Relaxed structures: R-3m RbErO2(0001) on F-43m GaAs(100)

10 cells of RbErO2(0001) on 6 of GaAs(100), with [1-100] along [001]; the film is strained by −1.0% and −4.8% in the plane and +1.5% along its normal. The learned potential PET-MAD placed the film on the substrate, for up to three pairs of terminations. DFT then relaxed up to 6 Å on each side of the interface, with the rest of the substrate held and the rest of the film rigid, and the same atoms of each slab alone.

The interface (48 As, 30 Er, 48 Ga, 60 O and 30 Rb atoms), relaxed in r2SCAN+rVV10:
216
Lattice="3.9949 3.9949 0 -11.9848 11.9848 0 0 0 56" pbc="T T F"
Ga 0.001 -0.001 6.536
Ga -3.994 3.994 6.536
Ga -7.989 7.989 6.536
As -0.006 2.286 6.631
As -0.003 5.702 6.631
As -4.001 6.281 6.631
As -3.998 9.697 6.631
As -7.996 10.276 6.631
As -7.993 13.692 6.631
Ga 1.994 1.995 8.138
Ga -2.001 5.99 8.138
Ga 1.993 5.991 8.137
Ga -5.996 9.985 8.138
Ga -2.002 9.986 8.137
Ga -5.997 13.981 8.137
As -2 3.992 9.586
As 1.999 3.991 9.585
As -5.995 7.987 9.586
As -1.996 7.986 9.585
As -9.99 11.982 9.586
As -5.991 11.981 9.585
Ga 0 0 10.993
Ga -3.995 3.995 10.993
Ga 0 3.995 10.993
Ga -7.99 7.99 10.993
Ga -3.995 7.99 10.993
Ga -7.99 11.985 10.993
As 0 1.998 12.406
As -3.995 5.992 12.406
As 0 5.992 12.406
As -7.99 9.987 12.406
As -3.995 9.987 12.406
As -7.99 13.982 12.406
Ga -1.997 1.998 13.818
Ga 1.997 1.997 13.818
Ga -5.992 5.992 13.818
Ga -1.997 5.992 13.818
Ga -9.987 9.987 13.818
Ga -5.992 9.987 13.818
As -1.997 3.995 15.231
As 1.997 3.995 15.231
As -5.992 7.99 15.231
As -1.997 7.99 15.231
As -9.987 11.985 15.231
As -5.992 11.985 15.231
Ga 0 0 16.643
Ga -3.995 3.995 16.643
Ga 0 3.995 16.643
Ga -7.99 7.99 16.643
Ga -3.995 7.99 16.643
Ga -7.99 11.985 16.643
As 0 1.998 18.056
As -3.995 5.992 18.056
As 0 5.992 18.056
As -7.99 9.987 18.056
As -3.995 9.987 18.056
As -7.99 13.982 18.056
Ga -1.997 1.998 19.468
Ga 1.998 1.998 19.468
Ga -5.992 5.992 19.468
Ga -1.997 5.992 19.468
Ga -9.987 9.987 19.468
Ga -5.992 9.987 19.468
As -1.997 3.995 20.88
As 1.997 3.995 20.88
As -5.992 7.99 20.88
As -1.997 7.99 20.88
As -9.987 11.985 20.88
As -5.992 11.985 20.88
Ga 0 0.002 22.302
Ga 0 3.993 22.291
Ga -7.99 7.992 22.294
Ga -3.995 7.989 22.285
Ga 0 7.986 22.297
Ga -7.991 11.989 22.288
As 0.002 2.005 23.722
As -3.993 5.997 23.706
As -0.001 5.984 23.716
As -7.989 9.996 23.706
As -3.996 9.982 23.702
As -7.993 13.977 23.718
Ga -5.994 5.994 25.142
Ga -5.991 9.989 25.145
Ga -1.999 2.001 25.166
Ga 1.998 1.999 25.173
Ga -2.002 5.991 25.157
Ga -9.983 9.984 25.155
As -2.302 3.999 26.682
As 2.29 4.004 26.69
As -6.292 7.99 26.652
As -1.707 7.997 26.66
As -10.274 11.973 26.678
As -5.686 11.979 26.666
Ga -0.006 4.003 26.792
Ga -3.999 7.994 26.776
Ga -7.98 11.979 26.786
Rb -4.571 4.655 30.132
Rb 1.775 6.212 30.132
Rb -9.383 9.448 30.135
Rb -3.042 10.999 30.136
Rb -11.808 11.82 30.128
O -0.316 1.734 32.018
O -2.707 4.13 32.022
O -5.108 6.53 32.019
O -7.505 8.924 32.02
O -9.9 11.324 32.021
O 0.563 5.007 32.118
O -1.832 7.407 32.112
O -4.234 9.799 32.126
O -6.626 12.2 32.111
O -9.026 14.596 32.121
Er -0.812 3.632 33.127
Er -3.207 6.031 33.128
Er -5.608 8.425 33.127
Er -8.002 10.825 33.128
Er -10.4 13.22 33.126
Er 2.374 4.421 33.26
Er -0.023 6.819 33.256
Er -2.419 9.215 33.258
Er -4.818 11.613 33.26
Er -7.214 14.01 33.256
O -2.138 2.307 34.405
O 1.012 3.059 34.355
O -4.533 4.705 34.403
O -1.385 5.458 34.354
O -6.932 7.101 34.406
O -3.78 7.852 34.354
O -9.328 9.499 34.404
O -6.181 10.252 34.355
O -11.725 11.895 34.404
O -8.575 12.648 34.353
Rb -0.315 1.733 36.471
Rb -2.712 4.13 36.471
Rb 0.484 4.929 36.471
Rb -5.109 6.527 36.471
Rb -1.913 7.326 36.471
Rb -7.506 8.924 36.471
Rb -4.31 9.723 36.471
Rb -9.903 11.321 36.471
Rb -6.707 12.12 36.471
Rb -9.104 14.517 36.471
O -0.838 3.608 38.586
O 2.358 4.407 38.586
O -3.235 6.005 38.586
O -0.039 6.804 38.586
O -5.632 8.402 38.586
O -2.436 9.201 38.586
O -8.029 10.799 38.586
O -4.833 11.598 38.586
O -10.426 13.196 38.586
O -7.23 13.995 38.586
Er -2.18 2.266 39.755
Er 1.016 3.065 39.755
Er -4.577 4.663 39.755
Er -1.381 5.462 39.755
Er -6.974 7.059 39.755
Er -3.778 7.859 39.755
Er -9.371 9.457 39.755
Er -6.175 10.255 39.755
Er -11.768 11.854 39.755
Er -8.572 12.652 39.755
O -0.326 1.723 40.924
O -2.723 4.12 40.924
O 0.473 4.919 40.924
O -5.12 6.517 40.924
O -1.924 7.316 40.924
O -7.517 8.914 40.924
O -4.321 9.713 40.924
O -9.914 11.31 40.924
O -6.718 12.11 40.924
O -9.115 14.507 40.924
Rb -0.848 3.597 43.037
Rb 2.348 4.396 43.037
Rb -3.245 5.994 43.037
Rb -0.049 6.793 43.037
Rb -5.642 8.391 43.037
Rb -2.446 9.19 43.037
Rb -8.039 10.788 43.037
Rb -4.843 11.587 43.037
Rb -10.436 13.185 43.037
Rb -7.24 13.984 43.037
O 1.019 3.067 45.146
O -1.378 5.464 45.146
O 1.77 6.216 45.095
O -3.775 7.861 45.146
O -0.627 8.613 45.095
O -6.172 10.258 45.146
O -3.024 11.01 45.095
O -8.569 12.655 45.146
O -5.421 13.407 45.095
O -7.818 15.804 45.095
Er -0.342 1.703 46.271
Er -2.739 4.1 46.271
Er -5.136 6.497 46.271
Er -7.533 8.894 46.271
Er -9.93 11.291 46.271
Er 0.447 4.89 46.407
Er -1.95 7.287 46.407
Er -4.347 9.684 46.407
Er -6.744 12.081 46.407
Er -9.141 14.478 46.407
O -0.93 3.515 47.453
O 2.344 4.39 47.549
O -3.327 5.912 47.453
O -0.053 6.787 47.549
O -5.724 8.309 47.453
O -2.45 9.184 47.549
O -8.121 10.706 47.453
O -4.847 11.581 47.549
O -10.518 13.103 47.453
O -7.244 13.978 47.549
Rb -2.152 2.285 49.417
Rb -4.549 4.682 49.417
Rb -6.946 7.079 49.417
Rb -9.343 9.476 49.417
Rb -11.74 11.873 49.417

The strained slab of R-3m RbErO2(0001) alone (30 Er, 60 O and 30 Rb atoms), relaxed in r2SCAN+rVV10:
120
Lattice="3.9949 3.9949 0 -11.9848 11.9848 0 0 0 33.6" pbc="T T F"
Rb -2.22 2.225 7.25
Rb -4.617 4.622 7.25
Rb -7.014 7.019 7.25
Rb -9.411 9.416 7.25
Rb -11.808 11.813 7.25
O -0.321 1.728 9.036
O -2.718 4.125 9.036
O -5.115 6.522 9.036
O -7.512 8.919 9.036
O -9.909 11.316 9.036
O 0.559 5.005 9.144
O -1.838 7.402 9.144
O -4.235 9.799 9.144
O -6.632 12.195 9.144
O -9.029 14.593 9.144
Er -0.813 3.632 10.175
Er -3.21 6.029 10.175
Er -5.607 8.426 10.175
Er -8.004 10.823 10.175
Er -10.401 13.22 10.175
Er 2.369 4.418 10.312
Er -0.028 6.815 10.312
Er -2.425 9.212 10.312
Er -4.822 11.609 10.312
Er -7.219 14.006 10.312
O -2.141 2.305 11.436
O 1.005 3.054 11.382
O -4.538 4.702 11.436
O -1.392 5.451 11.382
O -6.935 7.099 11.436
O -3.789 7.848 11.382
O -9.332 9.496 11.436
O -6.186 10.245 11.382
O -11.728 11.893 11.436
O -8.583 12.642 11.382
Rb -0.32 1.728 13.518
Rb -2.717 4.125 13.518
Rb 0.479 4.924 13.518
Rb -5.114 6.522 13.518
Rb -1.918 7.321 13.518
Rb -7.511 8.919 13.518
Rb -4.315 9.718 13.518
Rb -9.908 11.316 13.518
Rb -6.712 12.115 13.518
Rb -9.109 14.512 13.518
O -0.843 3.603 15.633
O 2.353 4.402 15.633
O -3.24 6 15.633
O -0.044 6.799 15.633
O -5.637 8.397 15.633
O -2.441 9.196 15.633
O -8.034 10.794 15.633
O -4.838 11.593 15.633
O -10.431 13.191 15.633
O -7.235 13.99 15.633
Er -2.185 2.261 16.802
Er 1.011 3.06 16.802
Er -4.582 4.658 16.802
Er -1.386 5.457 16.802
Er -6.979 7.054 16.802
Er -3.783 7.854 16.802
Er -9.376 9.451 16.802
Er -6.18 10.251 16.802
Er -11.773 11.849 16.802
Er -8.577 12.648 16.802
O -0.331 1.718 17.971
O -2.728 4.115 17.971
O 0.468 4.914 17.971
O -5.125 6.512 17.971
O -1.929 7.311 17.971
O -7.522 8.909 17.971
O -4.326 9.707 17.971
O -9.919 11.306 17.971
O -6.723 12.104 17.971
O -9.12 14.502 17.971
Rb -0.853 3.592 20.084
Rb 2.343 4.391 20.084
Rb -3.25 5.989 20.084
Rb -0.054 6.788 20.084
Rb -5.647 8.386 20.084
Rb -2.451 9.185 20.084
Rb -8.044 10.783 20.084
Rb -4.848 11.582 20.084
Rb -10.441 13.18 20.084
Rb -7.245 13.979 20.084
O 1.765 6.211 22.142
O -0.632 8.608 22.142
O -3.029 11.005 22.142
O -5.426 13.402 22.142
O -7.823 15.799 22.142
O 1.014 3.062 22.193
O -1.383 5.459 22.193
O -3.78 7.856 22.193
O -6.177 10.253 22.193
O -8.574 12.65 22.193
Er -0.347 1.698 23.318
Er -2.744 4.095 23.318
Er -5.141 6.492 23.318
Er -7.538 8.889 23.318
Er -9.935 11.286 23.318
Er 0.442 4.885 23.454
Er -1.955 7.282 23.454
Er -4.352 9.679 23.454
Er -6.749 12.076 23.454
Er -9.146 14.473 23.454
O -0.935 3.51 24.5
O -3.332 5.907 24.5
O -5.729 8.304 24.5
O -8.126 10.701 24.5
O -10.523 13.098 24.5
O 2.338 4.385 24.596
O -0.058 6.782 24.596
O -2.455 9.179 24.596
O -4.852 11.576 24.596
O -7.249 13.973 24.596
Rb -2.157 2.28 26.464
Rb -4.554 4.677 26.464
Rb -6.951 7.074 26.464
Rb -9.348 9.471 26.464
Rb -11.745 11.868 26.464

The interface (48 As, 30 Er, 48 Ga, 60 O and 30 Rb atoms), relaxed in r2SCAN+rVV10:
216
Lattice="3.9949 3.9949 0 -11.9848 11.9848 0 0 0 60.48" pbc="T T F"
As 0.002 5.972 7.937
As -3.992 9.967 7.937
As -7.987 13.962 7.937
Ga -1.498 5.989 9.723
Ga 1.494 5.989 9.729
Ga -5.493 9.984 9.723
Ga -2.501 9.984 9.729
Ga -9.488 13.979 9.723
Ga -6.496 13.979 9.729
As -1.998 3.994 11.049
As -5.993 7.989 11.049
As -9.988 11.984 11.049
As 1.998 3.991 11.05
As -1.997 7.986 11.05
As -5.991 11.981 11.05
Ga 0 0.022 12.482
Ga -3.995 4.017 12.482
Ga -0.001 3.974 12.481
Ga -7.99 8.011 12.482
Ga -3.996 7.969 12.481
Ga -7.991 11.964 12.481
As 0 1.998 13.897
As -3.995 5.992 13.897
As 0 5.992 13.897
As -7.99 9.987 13.897
As -3.995 9.987 13.897
As -7.99 13.982 13.897
Ga -1.997 1.998 15.309
Ga 1.997 1.997 15.309
Ga -5.992 5.992 15.309
Ga -1.997 5.992 15.309
Ga -9.987 9.987 15.309
Ga -5.992 9.987 15.309
As -1.997 3.995 16.722
As 1.997 3.995 16.722
As -5.992 7.99 16.722
As -1.997 7.99 16.722
As -9.987 11.985 16.722
As -5.992 11.985 16.722
Ga 0 0 18.134
Ga -3.995 3.995 18.134
Ga 0 3.995 18.134
Ga -7.99 7.99 18.134
Ga -3.995 7.99 18.134
Ga -7.99 11.985 18.134
As 0 1.998 19.547
As -3.995 5.992 19.547
As 0 5.992 19.547
As -7.99 9.987 19.547
As -3.995 9.987 19.547
As -7.99 13.982 19.547
Ga -1.997 1.998 20.959
Ga 1.998 1.998 20.959
Ga -5.992 5.992 20.959
Ga -1.997 5.992 20.959
Ga -9.987 9.987 20.959
Ga -5.992 9.987 20.959
As -1.997 3.995 22.372
As 1.997 3.995 22.372
As -5.992 7.99 22.372
As -1.997 7.99 22.372
As -9.987 11.985 22.372
As -5.992 11.985 22.372
Ga 0 0 23.784
Ga -3.995 3.995 23.784
Ga 0 3.995 23.784
Ga -7.99 7.99 23.784
Ga -3.995 7.99 23.784
Ga -7.99 11.985 23.784
As -0.002 1.995 25.208
As -4.004 5.998 25.216
As -0.003 5.993 25.179
As -7.991 9.985 25.227
As -3.998 9.988 25.179
As -7.982 13.981 25.178
Ga -1.98 6.012 26.607
Ga 1.973 5.983 26.604
Ga -5.963 9.988 26.623
Ga -2.032 9.991 26.619
Ga -9.961 13.983 26.593
Ga -6.021 13.973 26.631
As -2 4 28.007
As 2.003 3.98 28.04
As -9.988 12 28.039
As -5.992 7.989 28.064
As -2.006 8.002 28.061
As -5.99 11.974 28.072
Ga -0.018 3.496 29.331
Ga 0.004 0.541 29.353
Ga -3.974 4.494 29.352
Ga -3.999 7.436 29.381
Ga -7.984 8.533 29.385
Ga -8.008 11.461 29.371
As -0.181 2.034 31.157
As -3.834 5.943 31.196
As -8.117 10.008 31.218
Rb 2.131 3.776 33.231
Rb -0.27 6.188 33.169
Rb -2.635 8.635 33.21
Rb -5.07 10.972 33.198
Rb -7.454 13.38 33.184
O 1.634 5.693 35.145
O -0.759 8.094 35.135
O -3.158 10.492 35.148
O -5.557 12.884 35.136
O -7.952 15.279 35.146
O -1.477 4.975 35.233
O -3.878 7.377 35.238
O -6.274 9.769 35.242
O -8.672 12.167 35.237
O 0.914 2.575 35.253
Er -0.464 1.198 36.234
Er -2.859 3.597 36.223
Er -5.253 5.996 36.232
Er -7.654 8.392 36.229
Er -10.05 10.787 36.226
Er 0.327 4.389 36.367
Er -2.067 6.786 36.356
Er -4.464 9.183 36.367
Er -6.862 11.579 36.363
Er -9.258 13.973 36.37
O -1.036 3.026 37.469
O 2.208 3.87 37.523
O -3.428 5.424 37.464
O -0.189 6.272 37.517
O -5.827 7.821 37.47
O -2.582 8.665 37.518
O -8.224 10.218 37.467
O -4.982 11.065 37.52
O -10.621 12.61 37.47
O -7.376 13.458 37.52
Rb 0.835 2.498 39.581
Rb -1.562 4.895 39.581
Rb 1.634 5.694 39.581
Rb -3.959 7.292 39.581
Rb -0.763 8.091 39.581
Rb -6.356 9.689 39.581
Rb -3.16 10.488 39.581
Rb -8.753 12.086 39.581
Rb -5.557 12.885 39.581
Rb -7.954 15.281 39.581
O -0.486 1.177 41.696
O -2.883 3.574 41.696
O 0.313 4.373 41.696
O -5.28 5.971 41.696
O -2.084 6.77 41.696
O -7.677 8.368 41.696
O -4.481 9.167 41.696
O -10.074 10.765 41.696
O -6.878 11.564 41.696
O -9.275 13.96 41.696
Er -1.03 3.03 42.865
Er 2.166 3.829 42.865
Er -3.427 5.427 42.865
Er -0.231 6.226 42.865
Er -5.824 7.824 42.865
Er -2.628 8.623 42.865
Er -8.22 10.221 42.865
Er -5.025 11.02 42.865
Er -10.617 12.618 42.865
Er -7.421 13.417 42.865
O 0.824 2.487 44.034
O -1.573 4.884 44.034
O 1.623 5.683 44.034
O -3.97 7.281 44.034
O -0.774 8.08 44.034
O -6.367 9.678 44.034
O -3.171 10.477 44.034
O -8.764 12.075 44.034
O -5.568 12.874 44.034
O -7.965 15.271 44.034
Rb -0.496 1.166 46.147
Rb -2.893 3.563 46.147
Rb 0.303 4.362 46.147
Rb -5.29 5.96 46.147
Rb -2.094 6.759 46.147
Rb -7.687 8.357 46.147
Rb -4.491 9.156 46.147
Rb -10.084 10.754 46.147
Rb -6.888 11.553 46.147
Rb -9.285 13.95 46.147
O 2.122 3.785 48.205
O -0.275 6.182 48.205
O -2.672 8.579 48.205
O -5.069 10.976 48.205
O -7.466 13.373 48.205
O -1.027 3.033 48.256
O -3.424 5.43 48.256
O -5.821 7.827 48.256
O -8.218 10.224 48.256
O -10.615 12.621 48.256
Er 1.607 5.664 49.381
Er -0.79 8.061 49.381
Er -3.187 10.458 49.381
Er -5.584 12.855 49.381
Er -7.981 15.252 49.381
Er 0.798 2.459 49.518
Er -1.599 4.856 49.518
Er -3.996 7.253 49.518
Er -6.393 9.65 49.518
Er -8.79 12.047 49.518
O -0.579 1.084 50.563
O -2.976 3.481 50.563
O -5.373 5.878 50.563
O -7.77 8.275 50.563
O -10.167 10.672 50.563
O 0.298 4.356 50.659
O -2.099 6.753 50.659
O -4.496 9.15 50.659
O -6.893 11.547 50.659
O -9.29 13.944 50.659
Rb 2.194 3.849 52.527
Rb -0.203 6.246 52.527
Rb -2.6 8.643 52.527
Rb -4.997 11.04 52.527
Rb -7.394 13.437 52.527
